Relaxed structures: V9Mo2

The amount of Zr in V9Mo2 was varied, by putting it in place of one V atom (site 3 of 5) in cells of 33, 22 and 11 atoms. In each cell the atoms and the lattice relaxed.

V9Mo2 (C2/m), relaxed in HSE06:
{"group": "C2/m", "cell": {"a": 12.435, "b": 4.37, "c": 6.258, "beta": 119.63}, "sites": [["Mo", "4i", 0.2263, 0.5, 0.6396], ["V", "2a", 0, 0, 0], ["V", "4i", 0.0485, 0.5, 0.7302], ["V", "4i", 0.088, 0, 0.4479], ["V", "4i", 0.1351, 0.5, 0.1791], ["V", "4i", 0.1811, 0, 0.9154]]}

V9Mo2 (C2/m), relaxed in HISS (doubtful: it relaxed to a cell whose proportions differ from the given one's by over 8%):
{"group": "C2/m", "cell": {"a": 11.888, "b": 4.471, "c": 6.146, "beta": 115.71}, "sites": [["Mo", "4i", 0.2266, 0.5, 0.6406], ["V", "2a", 0, 0, 0], ["V", "4i", 0.0449, 0.5, 0.7292], ["V", "4i", 0.0895, 0, 0.4528], ["V", "4i", 0.1372, 0.5, 0.1778], ["V", "4i", 0.1798, 0, 0.9087]]}

Zr substituting for V (site 3 of 5) in V9Mo2 (C2/m), 3.7% Zr, relaxed in r2SCAN:
33
Lattice="3.2763 0 -5.6364 -6.2431 -6.499 -0.0423 -6.2431 6.499 -0.0423" pbc="T T T"
V 3.137 0 -5.569
V -5.437 -2.243 -5.207
V 0.714 0 -5.165
V -5.437 2.243 -5.207
V -1.878 -4.279 -4.606
V -1.863 0 -4.634
V -1.878 4.279 -4.606
V -4.446 -4.314 -4.163
V -4.405 0 -4.177
V -4.446 4.314 -4.163
Mo -0.736 -2.159 -3.621
Mo -6.958 0 -3.59
Mo -0.736 2.159 -3.621
V -9.587 0 -3.273
V -3.336 -2.145 -3.124
V -3.336 2.145 -3.124
V -5.855 -2.171 -2.609
V 0.31 0 -2.575
V -5.855 2.171 -2.609
Mo -8.471 -2.212 -2.098
Mo -2.255 0 -2.053
Mo -8.471 2.212 -2.098
V -4.806 -4.205 -1.571
V -4.737 0 -1.552
V -4.806 4.205 -1.571
V -7.342 -4.33 -1.074
V -7.24 0 -1.115
V -7.342 4.33 -1.074
Zr -9.977 0 -0.592
V -3.713 -2.158 -0.502
V -3.713 2.158 -0.502
V -6.23 -2.156 -0.045
V -6.23 2.156 -0.045

Zr substituting for V (site 3 of 5) in V9Mo2 (C2/m), 3.7% Zr, relaxed in PBEsol:
33
Lattice="3.2634 0 -5.6114 -6.1944 -6.433 -0.0281 -6.1944 6.433 -0.0281" pbc="T T T"
V 3.144 0 -5.559
V -5.392 -2.217 -5.154
V -5.392 2.217 -5.154
V 0.722 0 -5.134
V -1.857 -4.239 -4.584
V -1.842 0 -4.607
V -1.857 4.239 -4.584
V -4.398 -4.274 -4.129
V -4.362 0 -4.131
V -4.398 4.274 -4.129
Mo -0.723 -2.135 -3.6
Mo -6.902 0 -3.557
Mo -0.723 2.135 -3.6
V -9.503 0 -3.223
V -3.307 -2.124 -3.097
V -3.307 2.124 -3.097
V -5.805 -2.151 -2.578
V 0.324 0 -2.566
V -5.805 2.151 -2.578
Mo -8.398 -2.189 -2.069
Mo -8.398 2.189 -2.069
Mo -2.23 0 -2.037
V -4.764 -4.177 -1.556
V -4.764 4.177 -1.556
V -4.707 0 -1.532
V -7.278 -4.29 -1.051
V -7.188 0 -1.08
V -7.278 4.29 -1.051
Zr -9.89 0 -0.565
V -3.681 -2.135 -0.498
V -3.681 2.135 -0.498
V -6.185 -2.135 -0.028
V -6.185 2.135 -0.028

Zr substituting for V (site 3 of 5) in V9Mo2 (C2/m), 3.7% Zr, relaxed in HSE06:
33
Lattice="3.1116 0 -5.5902 -6.0661 -6.613 -0.1215 -6.0661 6.613 -0.1215" pbc="T T T"
V 2.913 0 -5.462
V -5.329 -2.276 -5.296
V -5.329 2.276 -5.296
V 0.585 0 -5.135
V -1.865 -4.354 -4.617
V -1.854 0 -4.641
V -1.865 4.354 -4.617
V -4.306 0 -4.275
V -4.377 -4.382 -4.221
V -4.377 4.382 -4.221
Mo -6.782 0 -3.672
Mo -0.768 -2.205 -3.616
Mo -0.768 2.205 -3.616
V -9.381 0 -3.412
V -3.277 -2.187 -3.174
V -3.277 2.187 -3.174
V -5.721 -2.216 -2.695
V -5.721 2.216 -2.695
V 0.233 0 -2.54
Mo -8.251 -2.25 -2.211
Mo -8.251 2.25 -2.211
Mo -2.211 0 -2.079
V -4.691 -4.246 -1.614
V -4.608 0 -1.617
V -4.691 4.246 -1.614
V -7.021 0 -1.225
V -7.161 -4.405 -1.139
V -7.161 4.405 -1.139
Zr -9.717 0 -0.755
V -3.609 -2.206 -0.556
V -3.609 2.206 -0.556
V -6.042 -2.201 -0.121
V -6.042 2.201 -0.121

Zr substituting for V (site 3 of 5) in V9Mo2 (C2/m), 5.56% Zr, relaxed in r2SCAN:
22
Lattice="6.2066 -2.1794 0.0551 2.9685 2.201 5.7285 -3.2454 -4.3581 5.6525" pbc="T T T"
V 6.208 -2.175 0.064
Mo 2.228 0.016 2.076
V 5.842 -2.164 2.518
V 3.283 -2.174 3.095
Mo 0.733 -2.189 3.629
V 4.437 -4.475 4.167
V 4.387 0.119 4.185
V 1.887 -4.367 4.664
V 1.951 0.029 4.657
V -0.716 -4.366 5.198
Zr 5.446 -2.169 5.226
V 2.838 -2.159 5.768
V 0.517 -2.237 6.2
V 6.682 0.097 6.256
V 4.072 -4.367 6.8
V 4.046 0.038 6.794
V 1.51 -4.354 7.23
V 1.516 0.028 7.253
Mo 5.193 -2.168 7.872
V 2.612 -2.174 8.295
V 0.102 -2.163 8.816
Mo 3.697 -4.336 9.369

Zr substituting for V (site 3 of 5) in V9Mo2 (C2/m), 5.56% Zr, relaxed in PBEsol:
22
Lattice="6.2019 -2.1498 0.0298 2.9359 2.1499 5.682 -3.261 -4.2854 5.6442" pbc="T T T"
V 6.202 -2.144 0.038
Mo 2.212 0.009 2.055
V 5.823 -2.136 2.501
V 3.274 -2.143 3.07
Mo 0.721 -2.159 3.61
V 4.406 -4.399 4.129
V 4.356 0.096 4.143
V 1.873 -4.301 4.638
V 1.919 0.016 4.626
V -0.735 -4.295 5.175
Zr 5.43 -2.146 5.18
V 2.832 -2.139 5.717
V 0.486 -2.209 6.173
V 6.643 0.078 6.202
V 4.035 -4.307 6.745
V 4.003 0.024 6.737
V 1.486 -4.29 7.194
V 1.488 0.013 7.214
Mo 5.155 -2.148 7.802
V 2.571 -2.152 8.243
V 0.067 -2.14 8.769
Mo 3.659 -4.275 9.307

Zr substituting for V (site 3 of 5) in V9Mo2 (C2/m), 5.56% Zr, relaxed in HSE06:
22
Lattice="6.0451 -2.1995 0.1246 2.9734 2.2725 5.7315 -3.1099 -4.4355 5.5577" pbc="T T T"
V 6.04 -2.183 0.169
Mo 2.203 0.047 2.102
V 5.714 -2.183 2.516
V 3.21 -2.207 3.094
Mo 0.77 -2.222 3.587
V 4.364 -4.574 4.19
V 4.323 0.187 4.218
V 1.866 -4.426 4.663
V 1.985 0.051 4.657
V -0.629 -4.42 5.145
Zr 5.349 -2.182 5.19
V 2.81 -2.183 5.768
V 0.591 -2.246 6.146
V 6.563 0.127 6.296
V 4.056 -4.405 6.814
V 4.046 0.061 6.798
V 1.552 -4.397 7.182
V 1.577 0.048 7.198
Mo 5.154 -2.184 7.88
V 2.641 -2.179 8.253
V 0.197 -2.162 8.758
Mo 3.704 -4.373 9.343

Zr substituting for V (site 3 of 5) in V9Mo2 (C2/m), 11.1% Zr, relaxed in r2SCAN:
11
Lattice="0 4.4247 0 -3.2323 0 5.6988 6.2437 -2.2123 0.0914" pbc="T T T"
V 6.135 2.212 0.136
V 3.821 2.212 0.594
V 1.098 2.212 1.126
V 4.792 0 1.633
Mo 2.236 0 2.19
V -0.361 0 2.503
V 3.345 2.212 3.16
Mo 0.75 2.212 3.664
V -1.811 2.212 4.094
V 2.003 0 4.706
Zr -0.708 0 5.238

Zr substituting for V (site 3 of 5) in V9Mo2 (C2/m), 11.1% Zr, relaxed in PBEsol:
11
Lattice="0 4.3536 0 -3.2403 0 5.6936 6.2099 -2.1768 0.0633" pbc="T T T"
V 6.107 2.177 0.106
V 3.789 2.177 0.578
V 1.081 2.177 1.111
V 4.766 0 1.611
Mo 2.217 0 2.161
V -0.367 0 2.509
V 3.314 2.177 3.131
Mo 0.738 2.177 3.648
V -1.824 2.177 4.09
V 1.966 0 4.684
Zr -0.728 0 5.219

Zr substituting for V (site 3 of 5) in V9Mo2 (C2/m), 11.1% Zr, relaxed in HSE06:
11
Lattice="0 4.4984 0 -3.1274 0 5.5222 6.2072 -2.2492 0.1828" pbc="T T T"
V 6.097 2.249 0.226
V 3.814 2.249 0.64
V 1.122 2.249 1.112
V 4.784 0 1.682
Mo 2.26 0 2.193
V -0.336 0 2.405
V 3.372 2.249 3.152
Mo 0.801 2.249 3.584
V -1.761 2.249 3.983
V 2.068 0 4.635
Zr -0.614 0 5.095

Zr substituting for V (site 3 of 5) in V9Mo2 (C2/m), 11.1% Zr, relaxed in HISS (doubtful: it relaxed to a cell whose proportions differ from the given one's by over 8%):
11
Lattice="0 4.6342 0 -3.0392 0 5.4299 6.1104 -2.3171 0.2231" pbc="T T T"
V 5.989 2.317 0.283
V 3.714 2.317 0.67
V 1.129 2.317 1.093
V 4.727 0 1.731
Mo 2.248 0 2.184
V -0.318 0 2.357
V 3.3 2.317 3.117
Mo 0.848 2.317 3.537
V -1.739 2.317 3.926
V 2.106 0 4.619
Zr -0.537 0 4.97
